Relaxed structures from a DFT study of the C54 TiSi2(001) / 7 atomic planes of N-terminated rock-salt TiN(111) / bcc Mo(110) junction

They can include metastable forms and reference structures, such as a clean host or a free molecule. Learned potentials proposed many of the starting structures, and made any amorphous part.

The stack (Mo98N72Si66Ti87), relaxed in r2SCAN under constraints:
323
Lattice="8.1175 0 0 -3.7439 17.0986 0 0 0 41" pbc="T T F"
Ti 2.052 1.221 6.5
Si 4.787 1.224 6.508
Si 7.434 1.219 6.508
Si 0.773 3.667 6.508
Si 3.42 3.661 6.508
Ti 6.156 3.664 6.5
Si -0.594 6.104 6.508
Ti 2.142 6.107 6.5
Si 4.877 6.109 6.508
Ti -1.872 8.549 6.5
Si 3.51 8.547 6.508
Si 0.863 8.552 6.508
Si -0.504 10.989 6.508
Ti 2.232 10.992 6.5
Si 4.967 10.995 6.508
Ti -1.782 13.435 6.5
Si 0.953 13.437 6.508
Si 3.6 13.432 6.508
Si -3.06 15.88 6.508
Si -0.414 15.875 6.508
Ti 2.322 15.877 6.5
Ti 0 0 8.638
Si 2.735 0.003 8.63
Si 1.368 2.44 8.63
Ti 4.104 2.443 8.638
Si 6.839 2.445 8.63
Ti 0.09 4.885 8.638
Si 2.825 4.888 8.63
Si 5.472 4.883 8.63
Si -1.188 7.331 8.63
Si 1.458 7.325 8.63
Ti 4.194 7.328 8.638
Ti 0.18 9.771 8.638
Si 2.915 9.773 8.63
Si 5.562 9.768 8.63
Si -1.099 12.216 8.63
Si 1.548 12.211 8.63
Ti 4.284 12.213 8.638
Si -2.465 14.653 8.63
Ti 0.27 14.656 8.638
Si 3.005 14.659 8.63
Si 1.638 17.096 8.63
Si 4.905 8.541 10.732
Ti 2.163 8.556 10.74
Si 3.538 10.987 10.709
Si 1.005 15.899 10.74
Si 3.662 15.9 10.739
Si 0.731 1.208 10.815
Ti 6.098 1.23 10.762
Si 3.348 1.285 10.801
Si -0.653 3.642 10.785
Si 4.84 3.672 10.782
Si 0.814 6.098 10.806
Si 3.441 6.138 10.791
Ti 6.192 6.104 10.809
Si -0.565 8.553 10.816
Ti -1.813 10.958 10.764
Si -0.442 13.405 10.785
Si 5.055 13.379 10.751
Ti 2.275 13.46 10.781
Ti -1.734 15.884 10.752
Ti 2.097 3.678 10.877
Si 0.872 10.962 10.857
Ti 4.069 0.03 12.848
Ti 4.162 9.789 12.811
Si 2.927 12.13 12.82
Ti 4.435 14.645 12.783
Si -0.894 14.746 12.809
Si 3.038 17.062 12.845
Si 5.47 2.456 12.926
Si 6.882 4.757 12.942
Ti 4.135 4.878 12.903
Si 2.832 7.336 12.853
Si 5.483 12.013 12.869
Si -2.461 17.055 12.93
Ti 0.024 2.413 12.975
Ti 0.053 7.244 12.954
Si 5.431 7.502 12.952
Si -1.235 9.677 12.977
Si 1.506 9.677 13.006
Ti 0.156 12.164 12.977
Si 1.768 14.813 12.958
Si 2.772 2.409 13.064
Si 1.417 4.928 13.136
Si -2.05 13.629 14.457
Si 5.697 5.92 14.655
Si 3.084 13.752 14.696
Si 0.414 15.722 14.742
Si 6.652 1.72 15.025
Si 0.539 3.483 15.134
Si 3.044 5.285 15.073
Ti 2.325 11.159 15.113
Ti 4.168 16.175 15.102
Ti 2.045 0.924 15.163
Ti 4.261 2.733 15.215
Ti 0.16 9.285 15.195
Si 4.676 9.998 15.177
Si 0.619 6.483 15.334
Si -0.356 12.039 15.423
N 2.324 6.582 16.099
N -1.58 13.315 16.145
N 6.7 0.333 16.217
N 0.248 4.899 16.242
N 4.158 11.398 16.242
N 3.677 1.205 16.34
N 6.014 2.95 16.277
N -0.978 10.619 16.321
N 3.486 14.525 16.254
N -2.331 16.42 16.264
N 0.91 2.225 16.369
N 3.174 4.042 16.351
N 5.481 5.886 16.385
N -0.302 7.678 16.375
N 4.816 8.77 16.403
N 1.781 9.638 16.353
N 1.107 12.438 16.377
N 0.579 15.371 16.377
Ti 2.941 12.804 17.347
Ti -2.873 14.8 17.445
Ti -0.661 16.702 17.445
Ti 0.263 0.562 17.546
Ti 5.391 1.393 17.535
Ti 4.916 4.258 17.536
Ti 4.283 7.163 17.463
Ti -1.584 8.978 17.496
Ti 3.464 9.92 17.542
Ti -2.357 11.8 17.465
Ti 0.085 13.795 17.532
Ti 2.31 15.74 17.466
Ti 2.562 2.441 17.612
Ti -0.441 3.321 17.599
Ti 1.988 5.173 17.649
Ti -1.003 6.193 17.589
Ti 1.365 8.07 17.571
Ti 0.683 10.88 17.659
N 4.675 13.136 18.625
N 5.948 7.424 18.745
N 5.321 10.27 18.731
N 2.419 11.264 18.729
N -0.558 12.187 18.708
N 1.772 14.1 18.662
N -1.164 15.042 18.672
N 4.052 16.006 18.667
N 1.118 16.932 18.728
N 1.969 0.815 18.76
N 7.158 1.755 18.77
N 4.289 2.702 18.78
N 1.342 3.647 18.813
N 6.585 4.595 18.79
N 3.694 5.546 18.757
N 0.779 6.459 18.778
N 3.069 8.337 18.76
N 0.122 9.293 18.776
Ti 6.623 0.147 19.933
Ti 4.779 8.689 19.923
Ti 4.122 11.561 19.929
Ti 1.209 12.497 19.928
Ti -1.718 13.422 19.913
Ti 3.475 14.38 19.857
Ti 0.542 15.361 19.914
Ti -2.355 16.274 19.915
Ti 3.701 1.091 19.96
Ti 0.791 2.056 19.977
Ti 5.983 2.998 19.992
Ti 3.096 3.956 20.015
Ti 0.182 4.895 20.007
Ti 5.367 5.823 19.955
Ti 2.482 6.799 19.99
Ti -0.422 7.733 19.985
Ti 1.867 9.614 19.961
Ti -1.06 10.612 19.965
N 0.01 13.768 21.146
N -2.92 14.711 21.143
N 0.218 0.447 21.208
N 5.428 1.389 21.225
N 4.237 7.105 21.238
N 1.318 8.051 21.239
N -1.613 9.004 21.21
N 3.592 9.96 21.191
N 0.674 10.914 21.186
N -2.269 11.858 21.153
N 2.939 12.819 21.152
N 2.295 15.652 21.155
N -0.629 16.607 21.187
N 2.528 2.346 21.25
N -0.378 3.295 21.261
N 4.844 4.251 21.265
N 1.939 5.199 21.265
N -0.981 6.152 21.26
Ti -0.553 12.199 22.342
Ti 4.682 13.134 22.322
Ti 1.742 14.059 22.335
Ti -1.172 15.013 22.343
Ti 1.951 0.742 22.421
Ti 7.159 1.697 22.436
Ti 5.991 7.423 22.448
Ti 3.071 8.386 22.423
Ti 0.14 9.335 22.388
Ti 5.334 10.301 22.365
Ti 2.397 11.249 22.359
Ti 4.018 15.952 22.38
Ti 1.107 16.892 22.395
Ti 4.278 2.65 22.455
Ti 1.377 3.604 22.476
Ti 6.606 4.563 22.473
Ti 3.699 5.509 22.473
Ti 0.799 6.468 22.462
N 6.521 0.059 23.625
N 3.621 1.011 23.639
N 4.813 8.737 23.633
N 1.873 9.682 23.614
N -1.058 10.616 23.601
N 4.112 11.556 23.584
N 1.164 12.485 23.588
N -1.776 13.425 23.592
N 3.406 14.345 23.588
N 0.485 15.277 23.599
N -2.433 16.214 23.61
N 0.728 1.962 23.657
N 5.966 2.928 23.678
N 3.09 3.892 23.698
N 0.209 4.868 23.707
N 5.442 5.846 23.706
N 2.558 6.819 23.689
N -0.364 7.782 23.663
Mo 0.065 0.362 24.877
Mo 5.279 1.332 24.873
Mo 2.387 2.31 24.878
Mo -0.486 3.293 24.883
Mo 4.766 4.288 24.887
Mo 1.909 5.273 24.889
Mo -0.95 6.247 24.903
Mo 4.306 7.208 24.93
Mo 1.398 8.148 24.921
Mo -1.557 9.076 24.905
Mo 3.614 10.009 24.894
Mo 0.66 10.936 24.899
Mo -2.292 11.853 24.881
Mo 2.872 12.768 24.876
Mo -0.081 13.693 24.876
Mo -3.04 14.633 24.878
Mo 2.155 15.567 24.884
Mo -0.768 16.511 24.879
Mo 2.172 10.425 27.142
Mo -0.82 11.286 27.141
Mo 4.308 12.151 27.141
Mo 1.316 13.016 27.146
Mo 6.263 0.161 27.21
Mo 3.226 1.013 27.211
Mo 0.172 1.866 27.21
Mo 5.217 2.722 27.214
Mo 2.124 3.585 27.229
Mo -0.963 4.444 27.246
Mo 4.083 5.296 27.249
Mo 1.028 6.145 27.234
Mo 6.105 6.994 27.213
Mo 3.075 7.848 27.191
Mo 0.057 8.702 27.166
Mo 5.168 9.563 27.152
Mo -1.679 13.874 27.151
Mo 3.439 14.723 27.17
Mo 0.434 15.569 27.187
Mo -2.577 16.414 27.203
Mo 4.639 0.574 29.441
Mo 1.603 1.433 29.443
Mo 6.684 2.291 29.446
Mo 3.648 3.151 29.45
Mo 4.679 7.447 29.447
Mo 1.65 8.297 29.435
Mo -1.374 9.146 29.424
Mo 3.723 9.998 29.417
Mo 0.706 10.849 29.41
Mo -2.309 11.701 29.408
Mo 2.795 12.552 29.409
Mo -0.219 13.402 29.412
Mo 4.883 14.254 29.42
Mo 1.864 15.108 29.428
Mo -1.16 15.962 29.434
Mo 3.929 16.817 29.438
Mo 0.609 4.012 29.453
Mo 5.683 4.876 29.457
Mo 2.639 5.737 29.458
Mo -0.402 6.595 29.454
Mo 6.117 0.16 31.667
Mo 3.089 1.015 31.667
Mo 0.06 1.87 31.667
Mo 5.15 2.725 31.667
Mo 2.121 3.58 31.667
Mo -0.907 4.435 31.667
Mo 4.182 5.29 31.667
Mo 1.154 6.145 31.667
Mo 6.243 7 31.667
Mo 3.215 7.855 31.667
Mo 0.186 8.71 31.667
Mo 5.276 9.564 31.667
Mo 2.247 10.419 31.667
Mo -0.781 11.274 31.667
Mo 4.308 12.129 31.667
Mo 1.28 12.984 31.667
Mo -1.749 13.839 31.667
Mo 3.341 14.694 31.667
Mo 0.312 15.549 31.667
Mo -2.716 16.404 31.667
Mo 4.603 0.588 33.907
Mo 1.575 1.443 33.907
Mo 6.664 2.298 33.907
Mo 3.635 3.152 33.907
Mo 0.607 4.007 33.907
Mo 5.696 4.862 33.907
Mo 2.668 5.717 33.907
Mo -0.36 6.572 33.907
Mo 4.729 7.427 33.907
Mo 1.7 8.282 33.907
Mo -1.328 9.137 33.907
Mo 3.761 9.992 33.907
Mo 0.733 10.847 33.907
Mo -2.295 11.702 33.907
Mo 2.794 12.557 33.907
Mo -0.234 13.412 33.907
Mo 4.855 14.267 33.907
Mo 1.826 15.122 33.907
Mo -1.202 15.976 33.907
Mo 3.887 16.831 33.907

The stack (Mo98N72Si66Ti87), relaxed in r2SCAN under constraints:
323
Lattice="8.1175 0 0 -3.7439 17.0986 0 0 0 41" pbc="T T F"
Ti 2.052 1.221 6.5
Si 4.787 1.224 6.508
Si 7.434 1.219 6.508
Si 0.773 3.667 6.508
Si 3.42 3.661 6.508
Ti 6.156 3.664 6.5
Si -0.594 6.104 6.508
Ti 2.142 6.107 6.5
Si 4.877 6.109 6.508
Ti -1.872 8.549 6.5
Si 3.51 8.547 6.508
Si 0.863 8.552 6.508
Si -0.504 10.989 6.508
Ti 2.232 10.992 6.5
Si 4.967 10.995 6.508
Ti -1.782 13.435 6.5
Si 0.953 13.437 6.508
Si 3.6 13.432 6.508
Si -3.06 15.88 6.508
Si -0.414 15.875 6.508
Ti 2.322 15.877 6.5
Ti 0 0 8.638
Si 2.735 0.003 8.63
Si 1.368 2.44 8.63
Ti 4.104 2.443 8.638
Si 6.839 2.445 8.63
Ti 0.09 4.885 8.638
Si 2.825 4.888 8.63
Si 5.472 4.883 8.63
Si -1.188 7.331 8.63
Si 1.458 7.325 8.63
Ti 4.194 7.328 8.638
Ti 0.18 9.771 8.638
Si 2.915 9.773 8.63
Si 5.562 9.768 8.63
Si -1.099 12.216 8.63
Si 1.548 12.211 8.63
Ti 4.284 12.213 8.638
Si -2.465 14.653 8.63
Ti 0.27 14.656 8.638
Si 3.005 14.659 8.63
Si 1.638 17.096 8.63
Ti 2.164 8.553 10.749
Si 4.902 8.557 10.719
Si 3.536 10.993 10.711
Si 1.005 15.899 10.741
Si 3.661 15.9 10.738
Si 0.735 1.205 10.809
Ti 6.092 1.234 10.764
Si 3.344 1.284 10.8
Si -0.636 3.624 10.76
Si 4.83 3.683 10.798
Si 0.81 6.073 10.829
Si 3.443 6.137 10.793
Ti 6.188 6.105 10.802
Si -0.566 8.547 10.831
Ti -1.811 10.958 10.767
Si -0.444 13.408 10.787
Si 5.055 13.381 10.751
Ti 2.273 13.461 10.78
Ti -1.732 15.883 10.752
Ti 2.099 3.67 10.851
Si 0.872 10.964 10.859
Ti 4.067 0.035 12.844
Ti 4.16 9.801 12.816
Si 2.93 12.143 12.822
Ti 4.438 14.651 12.784
Si -0.889 14.753 12.812
Si 3.04 17.06 12.841
Si 5.46 2.464 12.937
Si 6.878 4.687 12.885
Ti 4.137 4.915 12.942
Si 2.813 7.308 12.863
Si 5.402 7.533 12.903
Si -2.631 12.018 12.872
Si -2.461 17.056 12.931
Ti 0.02 2.4 12.973
Ti 0.04 7.227 12.985
Si -1.23 9.688 12.989
Si 1.507 9.684 13.013
Ti 0.157 12.168 12.979
Si 1.769 14.814 12.961
Si 2.766 2.434 13.065
Si 1.443 4.926 13.074
Si -2.042 13.634 14.458
Si 5.937 6.012 14.556
Si 3.096 13.768 14.702
Si 0.425 15.744 14.746
Si 6.664 1.752 15.035
Si 0.585 3.49 15.115
Ti 2.336 11.18 15.119
Ti 4.175 16.196 15.103
Ti 2.053 0.936 15.16
Ti 4.248 2.747 15.223
Ti 0.176 9.31 15.21
Si 4.685 10.024 15.185
Si 0.732 6.489 15.335
Si 3.543 5.495 15.352
Si -0.341 12.062 15.43
N 6.709 0.356 16.216
N 0.32 4.918 16.217
N 5.261 5.911 16.229
N 2.407 6.642 16.164
N 4.17 11.426 16.248
N -1.569 13.336 16.15
N 3.686 1.221 16.342
N 6.02 2.976 16.277
N -0.962 10.642 16.33
N 3.496 14.546 16.258
N -2.323 16.438 16.267
N 0.924 2.24 16.369
N 3.216 4.063 16.39
N -0.268 7.684 16.357
N 4.829 8.807 16.421
N 1.797 9.665 16.366
N 1.12 12.461 16.385
N 0.59 15.392 16.381
Ti 2.954 12.828 17.356
Ti -2.861 14.821 17.448
Ti -0.649 16.724 17.449
Ti 0.272 0.583 17.547
Ti 5.402 1.415 17.535
Ti 4.268 7.226 17.516
Ti -1.568 8.998 17.501
Ti -2.341 11.822 17.475
Ti 0.096 13.819 17.538
Ti 2.321 15.763 17.469
Ti 2.575 2.465 17.609
Ti -0.418 3.346 17.593
Ti 4.937 4.261 17.563
Ti -0.97 6.222 17.589
Ti 1.373 8.103 17.588
Ti 3.477 9.954 17.555
Ti 2.003 5.183 17.654
Ti 0.694 10.906 17.67
N 4.689 13.159 18.632
N 5.96 7.445 18.745
N 5.336 10.296 18.744
N 2.43 11.292 18.742
N -0.545 12.212 18.718
N 1.784 14.124 18.668
N -1.153 15.065 18.676
N 4.063 16.03 18.669
N 1.128 16.955 18.73
N 1.98 0.84 18.761
N 7.17 1.78 18.768
N 4.301 2.723 18.789
N 1.349 3.668 18.817
N 6.596 4.622 18.784
N 3.703 5.571 18.771
N 0.771 6.48 18.774
N 3.072 8.374 18.785
N 0.132 9.32 18.789
Ti 6.632 0.17 19.934
Ti 4.798 8.717 19.941
Ti 4.136 11.589 19.941
Ti 1.222 12.524 19.936
Ti -1.705 13.447 19.919
Ti 3.489 14.406 19.862
Ti 0.554 15.384 19.918
Ti -2.343 16.297 19.918
Ti 3.712 1.113 19.965
Ti 0.805 2.08 19.98
Ti 6 3.023 19.99
Ti 3.101 3.982 20.021
Ti 0.168 4.916 20.001
Ti 5.377 5.849 19.961
Ti 2.483 6.821 19.999
Ti -0.428 7.756 19.984
Ti 1.881 9.641 19.975
Ti -1.044 10.636 19.975
N -2.907 14.737 21.148
N 0.226 0.472 21.207
N 5.436 1.415 21.223
N 4.242 7.127 21.247
N -1.597 9.028 21.225
N 3.607 9.985 21.205
N 0.687 10.939 21.2
N -2.253 11.883 21.164
N 2.953 12.845 21.161
N 0.023 13.793 21.152
N 2.307 15.68 21.157
N -0.618 16.633 21.188
N 2.532 2.369 21.251
N -0.371 3.319 21.263
N 4.851 4.276 21.267
N 1.941 5.223 21.27
N -0.973 6.176 21.266
N 1.322 8.075 21.252
Ti 4.699 13.163 22.329
Ti 1.759 14.088 22.337
Ti -1.158 15.042 22.345
Ti 1.955 0.769 22.421
Ti 7.16 1.723 22.433
Ti 3.085 8.41 22.441
Ti 0.154 9.358 22.409
Ti 5.347 10.324 22.379
Ti 2.412 11.276 22.371
Ti -0.536 12.227 22.354
Ti 4.028 15.98 22.38
Ti 1.115 16.919 22.395
Ti 4.277 2.673 22.451
Ti 1.379 3.626 22.478
Ti 6.609 4.584 22.475
Ti 3.711 5.532 22.486
Ti 0.809 6.489 22.474
Ti 6 7.443 22.459
N 6.528 0.088 23.626
N 3.625 1.036 23.64
N 1.893 9.711 23.627
N -1.037 10.647 23.613
N 4.135 11.589 23.594
N 1.189 12.519 23.595
N -1.753 13.459 23.598
N 3.426 14.378 23.592
N 0.501 15.309 23.601
N -2.422 16.245 23.612
N 0.725 1.984 23.655
N 5.958 2.948 23.678
N 3.083 3.909 23.695
N 0.203 4.883 23.711
N 5.437 5.855 23.714
N 2.56 6.834 23.701
N -0.351 7.8 23.679
N 4.837 8.76 23.651
Mo 0.073 0.384 24.887
Mo 5.283 1.348 24.883
Mo 2.385 2.32 24.881
Mo -0.496 3.303 24.886
Mo 4.747 4.292 24.895
Mo 1.894 5.283 24.893
Mo -0.974 6.262 24.898
Mo 4.294 7.23 24.927
Mo 1.411 8.178 24.928
Mo -1.525 9.109 24.919
Mo 3.641 10.043 24.901
Mo 0.689 10.973 24.907
Mo -2.263 11.893 24.89
Mo 2.902 12.807 24.885
Mo -0.05 13.729 24.883
Mo -3.014 14.666 24.884
Mo 2.175 15.597 24.89
Mo -0.754 16.537 24.887
Mo -0.771 11.355 27.149
Mo 4.356 12.218 27.146
Mo 1.365 13.084 27.15
Mo 6.33 0.237 27.215
Mo 3.3 1.088 27.217
Mo 0.256 1.939 27.216
Mo 5.31 2.794 27.219
Mo 2.226 3.654 27.226
Mo -0.868 4.516 27.244
Mo 1.106 6.222 27.249
Mo 6.178 7.069 27.229
Mo 3.142 7.921 27.208
Mo 0.117 8.774 27.182
Mo 5.223 9.632 27.164
Mo 2.223 10.494 27.152
Mo -1.627 13.946 27.152
Mo 3.493 14.798 27.168
Mo 0.49 15.646 27.185
Mo -2.516 16.492 27.203
Mo 4.171 5.372 27.257
Mo 4.71 0.646 29.447
Mo 1.675 1.504 29.448
Mo 1.718 8.373 29.447
Mo -1.309 9.221 29.435
Mo 3.787 10.072 29.426
Mo 0.768 10.923 29.419
Mo -2.248 11.775 29.415
Mo 2.855 12.626 29.414
Mo -0.158 13.477 29.416
Mo 4.945 14.328 29.422
Mo 1.928 15.181 29.43
Mo -1.093 16.035 29.437
Mo 3.998 16.889 29.443
Mo 6.756 2.362 29.451
Mo 3.72 3.221 29.454
Mo 0.683 4.081 29.456
Mo 5.759 4.945 29.462
Mo 2.714 5.807 29.464
Mo -0.328 6.667 29.463
Mo 4.75 7.522 29.458
Mo 6.185 0.233 31.673
Mo 3.157 1.088 31.673
Mo 0.128 1.943 31.673
Mo 5.218 2.798 31.673
Mo 2.189 3.653 31.673
Mo -0.839 4.507 31.673
Mo 4.25 5.362 31.673
Mo 1.222 6.217 31.673
Mo 6.311 7.072 31.673
Mo 3.283 7.927 31.673
Mo 0.254 8.782 31.673
Mo 5.343 9.637 31.673
Mo 2.315 10.492 31.673
Mo -0.713 11.347 31.673
Mo 4.376 12.202 31.673
Mo 1.348 13.057 31.673
Mo -1.681 13.912 31.673
Mo 3.409 14.767 31.673
Mo 0.38 15.622 31.673
Mo -2.648 16.477 31.673
Mo 4.671 0.66 33.913
Mo 1.642 1.515 33.913
Mo 6.732 2.37 33.913
Mo 3.703 3.225 33.913
Mo 0.675 4.08 33.913
Mo 5.764 4.935 33.913
Mo 2.736 5.79 33.913
Mo -0.292 6.645 33.913
Mo 4.797 7.5 33.913
Mo 1.768 8.355 33.913
Mo -1.26 9.21 33.913
Mo 3.829 10.065 33.913
Mo 0.801 10.919 33.913
Mo -2.227 11.774 33.913
Mo 2.862 12.629 33.913
Mo -0.166 13.484 33.913
Mo 4.923 14.339 33.913
Mo 1.894 15.194 33.913
Mo -1.134 16.049 33.913
Mo 3.955 16.904 33.913
